Relaxed structures from a DFT study of CH2CC adsorbed on Si-terminated PtSi(011) (axes b < a < c)

They can include metastable forms and reference structures, such as a clean host or a free molecule. Learned potentials proposed many of the starting structures, and made any amorphous part.

A slab (C3H2Pt48Si48), relaxed in rev-vdW-DF2 with the first 48 atoms held:
101
Lattice="13.2958 0 0 -5.9615 11.8844 0 0 0 22.5" pbc="T T F"
Si 6.135 1.099 6
Si 12.101 1.52 6
Si 1.321 4.07 6
Si 7.286 4.491 6
Si -3.494 7.041 6
Si 2.472 7.462 6
Si 4.988 10.012 6
Si -2.342 10.433 6
Pt 3.877 0.831 6.859
Pt 8.06 2.352 6.859
Pt -0.938 3.802 6.859
Pt 3.245 5.323 6.859
Pt 7.544 6.773 6.859
Pt -1.569 8.294 6.859
Pt 2.729 9.744 6.859
Pt 6.912 11.265 6.859
Pt 10.164 0.376 7.21
Pt 1.167 1.826 7.21
Pt 5.35 3.347 7.21
Pt 9.648 4.797 7.21
Pt 0.535 6.318 7.21
Pt 4.834 7.768 7.21
Pt -4.279 9.289 7.21
Pt 0.019 10.739 7.21
Si 7.906 0.108 8.069
Si 10.422 2.658 8.069
Si 3.091 3.079 8.069
Si 5.607 5.629 8.069
Si -1.723 6.051 8.069
Si 0.793 8.601 8.069
Si 6.758 9.022 8.069
Si -4.021 11.572 8.069
Si 4.608 0.151 9.099
Si 7.124 2.701 9.099
Si -0.206 3.122 9.099
Si 2.31 5.672 9.099
Si 8.275 6.093 9.099
Si -2.505 8.643 9.099
Si 3.461 9.065 9.099
Si 5.977 11.615 9.099
Pt 0.567 0.984 9.958
Pt 4.866 2.433 9.958
Pt 9.049 3.955 9.958
Pt 0.051 5.405 9.958
Pt 4.234 6.926 9.958
Pt 8.533 8.376 9.958
Pt -0.58 9.897 9.958
Pt 3.719 11.347 9.958
Pt 6.946 0.47 10.281
Pt 11.175 1.971 10.27
Pt 2.134 3.44 10.264
Pt 6.361 4.94 10.265
Pt -2.689 6.405 10.255
Pt 1.564 7.91 10.254
Pt 5.804 9.383 10.266
Pt -3.272 10.884 10.259
Si -0.695 7.599 11.034
Si 2.845 1.299 11.125
Si 8.942 1.642 11.125
Si -1.976 4.268 11.125
Si 4.129 4.607 11.122
Si 6.509 7.24 11.123
Si 1.707 10.218 11.118
Si 7.792 10.553 11.115
Si -0.429 1.223 12.288
Si 5.537 1.631 12.296
Si 8.053 4.183 12.3
Si 0.726 4.588 12.296
Si 3.225 7.167 12.279
Si 9.178 7.569 12.278
Si -1.591 10.147 12.284
Si 4.383 10.567 12.286
Pt 10.549 0.99 13.05
Pt 5.722 3.95 13.039
Pt 0.877 6.907 12.957
Pt 5.198 8.369 13.041
Pt -3.914 9.888 13.032
Pt 1.545 2.42 13.064
Pt 10.031 5.381 13.093
Pt -1.807 7.848 13.088
Pt 0.379 11.305 13.112
Pt 3.576 0.427 13.209
Pt 7.829 1.878 13.207
Pt -1.235 3.409 13.227
Pt 3.022 4.874 13.206
Pt 7.242 6.363 13.206
Pt 2.433 9.352 13.206
Pt 6.682 10.809 13.195
Si -1.001 5.731 14.111
Si 0.168 9.035 14.117
Si 1.294 0.145 14.167
Si 3.825 2.722 14.168
Si 9.767 3.129 14.17
Si 4.959 6.115 14.161
Si 7.474 8.657 14.162
Si 2.687 11.626 14.171
C -0.228 8.544 15.825
C -0.761 5.969 16.058
C -0.49 7.373 16.137
H 0.064 5.337 16.423
H -1.704 5.659 16.537

A slab (C3H2Pt48Si48), relaxed in rev-vdW-DF2 with the first 48 atoms held:
101
Lattice="13.2958 0 0 -5.9615 11.8844 0 0 0 22.5" pbc="T T F"
Si 6.135 1.099 6
Si 12.101 1.52 6
Si 1.321 4.07 6
Si 7.286 4.491 6
Si -3.494 7.041 6
Si 2.472 7.462 6
Si 4.988 10.012 6
Si -2.342 10.433 6
Pt 3.877 0.831 6.859
Pt 8.06 2.352 6.859
Pt -0.938 3.802 6.859
Pt 3.245 5.323 6.859
Pt 7.544 6.773 6.859
Pt -1.569 8.294 6.859
Pt 2.729 9.744 6.859
Pt 6.912 11.265 6.859
Pt 10.164 0.376 7.21
Pt 1.167 1.826 7.21
Pt 5.35 3.347 7.21
Pt 9.648 4.797 7.21
Pt 0.535 6.318 7.21
Pt 4.834 7.768 7.21
Pt -4.279 9.289 7.21
Pt 0.019 10.739 7.21
Si 7.906 0.108 8.069
Si 10.422 2.658 8.069
Si 3.091 3.079 8.069
Si 5.607 5.629 8.069
Si -1.723 6.051 8.069
Si 0.793 8.601 8.069
Si 6.758 9.022 8.069
Si -4.021 11.572 8.069
Si 4.608 0.151 9.099
Si 7.124 2.701 9.099
Si -0.206 3.122 9.099
Si 2.31 5.672 9.099
Si 8.275 6.093 9.099
Si -2.505 8.643 9.099
Si 3.461 9.065 9.099
Si 5.977 11.615 9.099
Pt 0.567 0.984 9.958
Pt 4.866 2.433 9.958
Pt 9.049 3.955 9.958
Pt 0.051 5.405 9.958
Pt 4.234 6.926 9.958
Pt 8.533 8.376 9.958
Pt -0.58 9.897 9.958
Pt 3.719 11.347 9.958
Pt -2.689 6.383 10.225
Pt -3.267 10.911 10.204
Pt 6.96 0.456 10.292
Pt 11.18 1.961 10.257
Pt 2.131 3.451 10.262
Pt 6.363 4.955 10.278
Pt 1.563 7.915 10.303
Pt 5.795 9.382 10.292
Si 2.846 1.313 11.113
Si 8.954 1.635 11.123
Si -1.958 4.256 11.112
Si 4.124 4.622 11.123
Si -0.688 7.564 11.072
Si 7.758 10.589 11.101
Si 6.49 7.246 11.171
Si 1.726 10.208 11.161
Si 9.211 7.562 12.231
Si -1.545 10.161 12.21
Si -0.409 1.179 12.32
Si 5.548 1.652 12.285
Si 8.043 4.189 12.287
Si 0.738 4.641 12.295
Si 3.239 7.214 12.323
Si 4.42 10.508 12.332
Pt -3.868 9.963 12.811
Pt 10.564 0.952 13.033
Pt 1.554 2.434 13.043
Pt 5.739 3.978 13.035
Pt 10.034 5.358 13.019
Pt 0.902 6.945 13.139
Pt -1.801 7.808 13.108
Pt 5.237 8.325 13.134
Pt 3.597 0.461 13.194
Pt 7.829 1.875 13.194
Pt -1.216 3.375 13.185
Pt 3.029 4.901 13.209
Pt 0.357 11.318 13.152
Pt 7.305 6.401 13.268
Pt 2.423 9.388 13.297
Pt 6.756 10.763 13.286
Si -0.974 5.649 14.148
Si 1.346 0.147 14.168
Si 3.826 2.746 14.164
Si 9.789 3.108 14.158
Si 4.994 6.106 14.177
Si 7.85 8.683 14.188
Si 0.046 9.088 14.195
Si 2.701 11.66 14.181
C -1.515 8.882 15.251
C -2.735 8.691 15.472
C -4.152 8.546 15.773
H 8.946 7.577 16.261
H -4.472 9.35 16.458
